Relaxed point defects in SrIr2Ge2 (I4/mmm)

Each is one defect in a periodic cell, named by the atoms that it adds and removes. Nearby atoms may have rearranged, and its site needn't be the most stable one. Unless it was free, the lattice is the bulk crystal's, which may come from another functional.

One Sr vacancy (Ge20Ir20Sr9), relaxed in r2SCAN:
49
Lattice="-4.1995 -8.399 0 -8.399 4.1995 0 0 8.399 -10.7943" pbc="T T T"
Ge -10.535 2.14 -9.393
Ge -6.264 2.062 -9.391
Ge -10.537 6.263 -9.391
Ge -6.299 6.299 -9.389
Ge -2.061 6.337 -9.392
Ir -4.199 -2.093 -8.074
Ir -6.29 -0.001 -8.074
Ir -8.4 2.099 -8.122
Ir -4.2 2.092 -8.075
Ir -10.505 4.2 -8.074
Ir -6.3 4.19 -8.121
Ir -2.1 4.201 -8.123
Ir -8.408 6.3 -8.121
Ir -4.19 6.298 -8.122
Ir -6.298 8.409 -8.124
Ge -8.401 0.001 -6.842
Ge -4.198 -0.001 -6.798
Ge -8.396 4.198 -6.839
Ge -4.199 4.202 -6.841
Ge -8.4 8.396 -6.842
Sr -6.305 -2.107 -5.384
Sr -10.498 2.086 -5.397
Sr -6.299 2.1 -5.397
Sr -2.101 2.114 -5.398
Sr -6.293 6.307 -5.41
Ge -4.198 -4.196 -3.952
Ge -8.4 -0.002 -3.953
Ge -4.202 0.002 -3.955
Ge -8.401 4.201 -3.996
Ge -4.198 4.199 -3.952
Ir -6.301 -4.209 -2.67
Ir -8.409 -2.099 -2.672
Ir -4.19 -2.101 -2.673
Ir -10.498 -0.001 -2.671
Ir -6.299 0.009 -2.673
Ir -2.093 0 -2.72
Ir -8.398 2.107 -2.719
Ir -4.198 2.1 -2.672
Ir -6.308 4.201 -2.721
Ir -8.399 6.292 -2.72
Ge -10.538 -2.137 -1.402
Ge -6.299 -2.099 -1.405
Ge -2.061 -2.064 -1.403
Ge -6.335 2.138 -1.403
Ge -2.063 2.06 -1.402
Sr -8.418 -4.211 0.001
Sr -4.189 -4.219 0
Sr -8.41 0.019 0
Sr -4.18 0.012 -0.001

One Ir vacancy (Ge20Ir19Sr10), relaxed in r2SCAN:
49
Lattice="-4.1995 -8.399 0 -8.399 4.1995 0 0 8.399 -10.7943" pbc="T T T"
Sr -4.192 0.028 -10.769
Sr -8.4 4.201 -10.767
Sr -4.202 4.175 -10.775
Sr -8.425 8.371 -10.787
Sr -4.176 8.424 -10.785
Ge -10.465 2.081 -9.385
Ge -6.333 6.319 -9.385
Ge -2.099 6.301 -9.408
Ge -6.157 2.095 -9.163
Ge -10.643 6.307 -9.161
Ir -6.339 -0.055 -8.096
Ir -12.573 2.137 -8.109
Ir -8.362 2.077 -8.081
Ir -10.437 4.16 -8.098
Ir -6.359 4.241 -8.097
Ir -2.059 4.257 -8.096
Ir -8.436 6.323 -8.084
Ir -4.224 6.264 -8.108
Ir -6.299 8.4 -8.096
Ge -4.191 0.146 -7.032
Ge -4.207 4.054 -7.037
Ge -8.418 -0.033 -6.807
Ge -8.398 4.2 -6.778
Ge -8.38 8.433 -6.808
Sr -6.301 -2.098 -5.424
Sr -10.526 2.121 -5.406
Sr -6.267 2.09 -5.416
Sr -2.133 2.105 -5.421
Sr -6.269 6.278 -5.407
Ge -4.2 -4.193 -3.989
Ge -8.402 0.003 -3.976
Ge -4.201 0.005 -3.968
Ge -8.397 4.194 -3.994
Ge -4.198 4.191 -3.977
Ir -6.296 -4.2 -2.696
Ir -8.396 -2.103 -2.698
Ir -4.202 -2.101 -2.686
Ir -10.504 0.001 -2.706
Ir -6.302 0 -2.69
Ir -2.092 0.003 -2.699
Ir -8.396 2.102 -2.699
Ir -4.197 2.101 -2.673
Ir -6.303 4.191 -2.7
Ir -8.401 6.3 -2.733
Ge -10.51 -2.104 -1.43
Ge -6.299 -2.099 -1.41
Ge -2.097 -2.1 -1.42
Ge -6.304 2.095 -1.408
Ge -2.084 2.101 -1.413

One Ge vacancy (Ge19Ir20Sr10), relaxed in r2SCAN:
49
Lattice="-4.1995 -8.399 0 -8.399 4.1995 0 0 8.399 -10.7943" pbc="T T T"
Sr -4.191 0.008 -10.772
Sr -8.432 4.209 -10.73
Sr -4.197 4.164 -10.732
Sr -8.403 8.421 -10.733
Sr -4.174 8.398 -10.737
Ge -10.492 2.099 -9.312
Ge -6.305 2.096 -9.311
Ge -10.499 6.308 -9.318
Ge -6.296 6.3 -9.34
Ge -2.101 6.294 -9.32
Ir -4.193 -2.005 -8.104
Ir -6.202 -0.014 -8.098
Ir -4.206 2.002 -8.099
Ir -8.4 2.1 -8.059
Ir -10.593 4.211 -8.103
Ir -6.342 4.203 -8.066
Ir -2.101 4.202 -8.063
Ir -8.394 6.344 -8.064
Ir -4.202 6.257 -8.061
Ir -6.256 8.395 -8.06
Ge -8.32 -0.017 -6.837
Ge -4.219 4.12 -6.841
Ge -8.475 4.22 -6.841
Ge -8.385 8.476 -6.84
Sr -6.242 -2.049 -5.42
Sr -6.249 2.043 -5.422
Sr -2.158 2.051 -5.421
Sr -10.55 2.158 -5.423
Sr -6.299 6.299 -5.39
Ge -4.206 -4.188 -3.97
Ge -8.391 0.002 -3.973
Ge -8.408 4.194 -3.97
Ge -4.194 4.193 -3.968
Ge -4.202 0.001 -3.89
Ir -6.301 -4.195 -2.686
Ir -8.386 -2.1 -2.694
Ir -10.499 0.008 -2.702
Ir -8.399 2.097 -2.689
Ir -0.008 2.102 -2.698
Ir -6.301 4.191 -2.695
Ir -4.201 -2.115 -2.627
Ir -6.315 -0.006 -2.628
Ir -2.087 0.002 -2.626
Ir -4.201 2.117 -2.625
Ge -10.495 -2.095 -1.433
Ge -6.309 -2.113 -1.367
Ge -2.089 -2.116 -1.382
Ge -6.312 2.105 -1.382
Ge -2.09 2.118 -1.381
